Relaxed point defects in GeSi7 (P-43m)

Each is one defect in a periodic cell, named by the atoms that it adds and removes. Nearby atoms may have rearranged, and its site needn't be the most stable one. Unless it was free, the lattice is the bulk crystal's, which may come from another functional.

One interstitial Rh atom (Ge12RhSi84, charge +1, atomic moments summing to 1.3 μB), loosely relaxed in r2SCAN:
97
Lattice="5.4685 10.937 5.4685 5.4685 5.4685 -10.937 -5.4685 10.937 -5.4685" pbc="T T T"
Si 1.318 17.83 -14.982
Si 2.73 10.945 -13.672
Si -0.007 13.665 -13.659
Si 2.728 21.853 -13.674
Si 4.084 12.312 -12.312
Si 1.379 15.021 -12.33
Si 4.068 23.244 -12.32
Ge -0.01 10.942 -10.932
Si 2.743 13.682 -10.941
Ge 0.012 16.418 -10.944
Ge 5.467 16.411 -10.936
Si 2.735 19.14 -10.939
Si 4.071 9.564 -9.562
Si 1.389 12.321 -9.569
Si -1.376 15.029 -9.576
Si 4.092 15.03 -9.556
Si 1.39 17.792 -9.554
Si 4.089 20.5 -9.561
Si 6.845 23.277 -9.547
Si 5.432 8.235 -8.175
Si 2.732 10.946 -8.2
Si 0.033 13.703 -8.237
Si 5.471 13.668 -8.205
Si 2.744 16.41 -8.2
Si 8.193 16.399 -8.21
Si 0.001 19.136 -8.201
Si 5.465 19.144 -8.203
Si 2.729 21.867 -8.203
Si 1.384 9.542 -6.863
Si -1.325 12.363 -6.9
Si 6.845 15.026 -6.851
Si 6.839 20.501 -6.854
Si 4.074 23.253 -6.853
Si 4.073 6.85 -6.848
Si 6.844 9.564 -6.838
Si 4.083 12.326 -6.849
Si 1.393 15.035 -6.848
Si 4.087 17.798 -6.849
Si 1.378 20.493 -6.849
Ge -0.006 5.482 -5.468
Si -2.736 8.213 -5.467
Si 2.737 8.208 -5.459
Rh -2.73 10.926 -5.459
Ge 5.466 10.946 -5.461
Ge 0.051 10.95 -5.469
Si -2.733 13.659 -5.469
Si 2.739 13.676 -5.464
Si 8.196 13.668 -5.471
Ge -0.005 16.395 -5.472
Ge 5.47 16.408 -5.471
Ge 10.884 16.408 -5.474
Si 2.73 19.142 -5.463
Si 8.193 19.145 -5.473
Si 1.398 6.838 -4.087
Si 4.09 9.561 -4.083
Si 1.396 12.339 -4.061
Si 6.848 12.324 -4.079
Si -1.377 15.012 -4.084
Si 4.089 15.035 -4.084
Si 9.547 15.007 -4.073
Si 1.383 17.778 -4.093
Si 6.853 17.785 -4.091
Si 4.091 20.49 -4.08
Si -1.314 9.516 -4.04
Si -0.04 19.103 -2.767
Si 2.745 5.452 -2.733
Si 0.043 8.17 -2.697
Si -2.736 10.939 -2.738
Si 2.744 10.934 -2.723
Si 0.008 13.681 -2.721
Si 5.467 13.675 -2.732
Si 2.735 16.409 -2.728
Si 8.2 16.402 -2.733
Si 5.475 19.134 -2.742
Si 2.729 21.87 -2.73
Si 1.377 4.073 -1.388
Si 4.086 6.846 -1.387
Si 1.395 9.563 -1.362
Si -1.38 12.328 -1.392
Si 4.086 12.331 -1.376
Si 1.382 15.04 -1.374
Si 6.841 15.028 -1.38
Si 4.087 17.809 -1.39
Si 1.314 20.454 -1.428
Ge 0.006 5.461 0.004
Si 2.736 8.188 0.002
Ge 5.471 10.939 0.001
Si 2.732 13.679 0.002
Si 8.199 13.671 0
Ge 0.003 16.417 0.004
Si 1.384 6.845 1.385
Si 4.078 9.562 1.367
Si 1.38 12.329 1.38
Si 6.847 12.327 1.389
Si 4.08 15.039 1.375
Si 5.458 13.68 2.722
Si 4.068 12.339 4.062

One interstitial Rh atom (Ge12RhSi84, charge -1), relaxed in r2SCAN:
97
Lattice="5.4685 10.937 5.4685 5.4685 5.4685 -10.937 -5.4685 10.937 -5.4685" pbc="T T T"
Ge 0.011 16.41 -16.388
Si 1.377 17.803 -15.012
Si 2.731 10.932 -13.664
Si 2.69 16.298 -13.614
Si 4.073 12.33 -12.319
Si 1.331 15.006 -12.269
Si 4.075 17.8 -12.303
Si 4.071 23.267 -12.317
Si 2.738 8.2 -10.927
Ge -0.001 10.936 -10.933
Ge 5.444 10.959 -10.911
Si 2.73 13.667 -10.923
Ge -0.024 16.424 -10.91
Ge 5.461 16.409 -10.94
Si 2.733 19.134 -10.925
Ge 5.45 21.895 -10.913
Si 4.092 15.023 -9.554
Si 4.078 9.557 -9.538
Si 1.382 12.315 -9.547
Si 6.851 12.328 -9.539
Si -1.391 15.025 -9.541
Si 1.38 17.796 -9.538
Si 6.847 17.783 -9.55
Si 4.075 20.496 -9.545
Si 6.846 23.265 -9.538
Si 2.735 5.465 -8.196
Si 0.003 8.212 -8.193
Si 5.468 8.197 -8.199
Si 2.726 10.933 -8.185
Si 0.005 13.666 -8.206
Si 5.466 13.671 -8.191
Si 2.733 16.393 -8.202
Si 8.198 16.406 -8.191
Si -0.004 19.135 -8.188
Si 5.466 19.138 -8.2
Si 2.724 21.869 -8.191
Si 5.449 24.601 -8.188
Si 6.854 9.551 -6.85
Si -1.407 12.334 -6.885
Si 4.077 17.789 -6.856
Si 4.075 6.865 -6.849
Si 1.365 9.574 -6.829
Si 4.088 12.32 -6.849
Si 1.379 15.021 -6.847
Si 6.843 15.03 -6.84
Si 9.552 17.782 -6.842
Si 1.372 20.495 -6.841
Si 6.848 20.49 -6.845
Si 4.07 23.253 -6.842
Si -2.788 13.715 -5.567
Si 2.729 2.734 -5.456
Ge 0.001 5.471 -5.467
Si 2.726 8.212 -5.463
Ge 5.472 10.932 -5.47
Si 2.74 13.666 -5.467
Si 8.196 13.673 -5.456
Ge -0.004 16.394 -5.461
Ge 5.465 16.416 -5.461
Si 2.731 19.135 -5.467
Ge -0.024 10.962 -5.441
Si 1.386 6.854 -4.089
Si -1.401 9.526 -4.066
Si 4.095 9.552 -4.085
Si 1.412 12.333 -4.058
Si 6.845 12.319 -4.081
Si -1.392 15.034 -4.083
Si 4.085 15.028 -4.088
Si 9.552 15.026 -4.085
Si 1.378 17.789 -4.089
Si 6.852 17.794 -4.076
Si 4.086 20.487 -4.094
Rh -1.67 12.605 -3.795
Si 2.728 5.477 -2.733
Si 0.008 8.19 -2.73
Si 2.747 10.919 -2.729
Si 0.1 13.712 -2.671
Si 5.464 13.67 -2.729
Si -2.731 16.402 -2.733
Si 2.744 16.416 -2.735
Si -0.001 19.139 -2.729
Si 2.731 21.856 -2.744
Si 1.327 4.138 -1.404
Si 4.083 6.851 -1.373
Si 1.377 9.558 -1.378
Si 4.078 12.323 -1.379
Si 6.847 15.024 -1.379
Si 4.088 17.794 -1.385
Si 1.378 20.494 -1.376
Si 1.406 15.075 -1.336
Si 2.732 8.202 0.007
Ge 5.461 10.941 0.009
Si 2.735 13.672 0.017
Si 2.731 19.128 0
Si 4.08 9.56 1.389
Si 6.844 12.321 1.39
Si 4.085 15.03 1.382
Si 5.451 13.671 2.737

One interstitial Rh atom (Ge12RhSi84, atomic moments summing to 0.7 μB), relaxed in r2SCAN:
97
Lattice="5.4685 10.937 5.4685 5.4685 5.4685 -10.937 -5.4685 10.937 -5.4685" pbc="T T T"
Si 1.332 17.829 -14.97
Si 0.008 13.67 -13.657
Si 2.728 21.854 -13.672
Si 4.081 12.319 -12.312
Si 1.386 15.036 -12.323
Si 4.076 17.792 -12.319
Si 4.069 23.247 -12.323
Si 2.731 8.208 -10.941
Ge -0.004 10.94 -10.934
Si 2.739 13.68 -10.938
Ge 0.007 16.415 -10.942
Ge 5.47 16.413 -10.934
Si 2.735 19.144 -10.932
Ge 5.471 21.887 -10.93
Si 4.076 9.564 -9.556
Si 1.385 12.326 -9.563
Si -1.378 15.033 -9.567
Si 4.093 15.031 -9.557
Si 1.384 17.796 -9.552
Si 4.088 20.503 -9.556
Si 6.851 12.316 -9.55
Si 5.436 8.225 -8.175
Si 2.726 10.941 -8.2
Si 0.027 13.699 -8.228
Si 5.469 13.669 -8.2
Si 2.743 16.41 -8.204
Si 5.47 19.145 -8.201
Si 2.735 21.872 -8.197
Si 1.369 9.548 -6.864
Si -1.344 12.366 -6.907
Si 1.389 15.039 -6.853
Si 4.085 17.799 -6.855
Si 1.376 20.496 -6.85
Si 6.846 20.505 -6.854
Si 4.083 23.264 -6.852
Si 4.069 6.855 -6.845
Si 6.843 9.563 -6.839
Si 4.076 12.326 -6.849
Si 6.849 15.028 -6.848
Si 2.734 2.737 -5.468
Ge -0.004 5.483 -5.471
Si -2.732 8.221 -5.467
Si 2.724 8.207 -5.461
Rh -2.734 10.928 -5.459
Ge 0.026 10.949 -5.474
Ge 5.465 10.946 -5.462
Si -2.74 13.654 -5.464
Si 2.73 13.676 -5.465
Si 8.203 13.67 -5.465
Ge -0.006 16.398 -5.469
Ge 5.468 16.409 -5.471
Ge 10.905 16.409 -5.469
Si 2.731 19.141 -5.467
Si 1.394 6.84 -4.08
Si 4.082 9.563 -4.087
Si 1.377 12.336 -4.069
Si 6.85 12.325 -4.079
Si -1.386 15.011 -4.09
Si 4.084 15.034 -4.087
Si 9.56 15.015 -4.072
Si 1.381 17.783 -4.093
Si 6.852 17.788 -4.091
Si 4.082 20.499 -4.088
Si -1.327 9.52 -4.033
Si -0.033 19.111 -2.758
Si -2.732 5.473 -2.74
Si 2.743 5.454 -2.732
Si 0.038 8.173 -2.702
Si 5.465 8.203 -2.731
Si -2.729 10.932 -2.735
Si 2.734 10.936 -2.729
Si -0.008 13.675 -2.719
Si 5.465 13.675 -2.733
Si 2.731 16.405 -2.728
Si 8.201 16.402 -2.734
Si 5.464 19.135 -2.748
Si 2.733 21.868 -2.733
Si 1.383 4.078 -1.383
Si 4.082 6.852 -1.385
Si 1.389 9.563 -1.366
Si 4.081 12.329 -1.383
Si 1.374 15.034 -1.376
Si 6.843 15.03 -1.381
Si 4.078 17.808 -1.389
Si 1.329 20.461 -1.435
Ge 0.003 5.464 0.004
Si 2.734 8.196 0.006
Ge 5.47 10.943 -0.001
Si 2.733 13.678 0.002
Si 4.082 9.562 1.371
Si 1.384 12.328 1.385
Si 6.856 12.323 1.381
Si 4.088 15.034 1.376
Si 1.387 17.81 1.385
Si 2.733 10.933 2.734
Si 5.475 13.675 2.721
Si 4.084 12.338 4.069
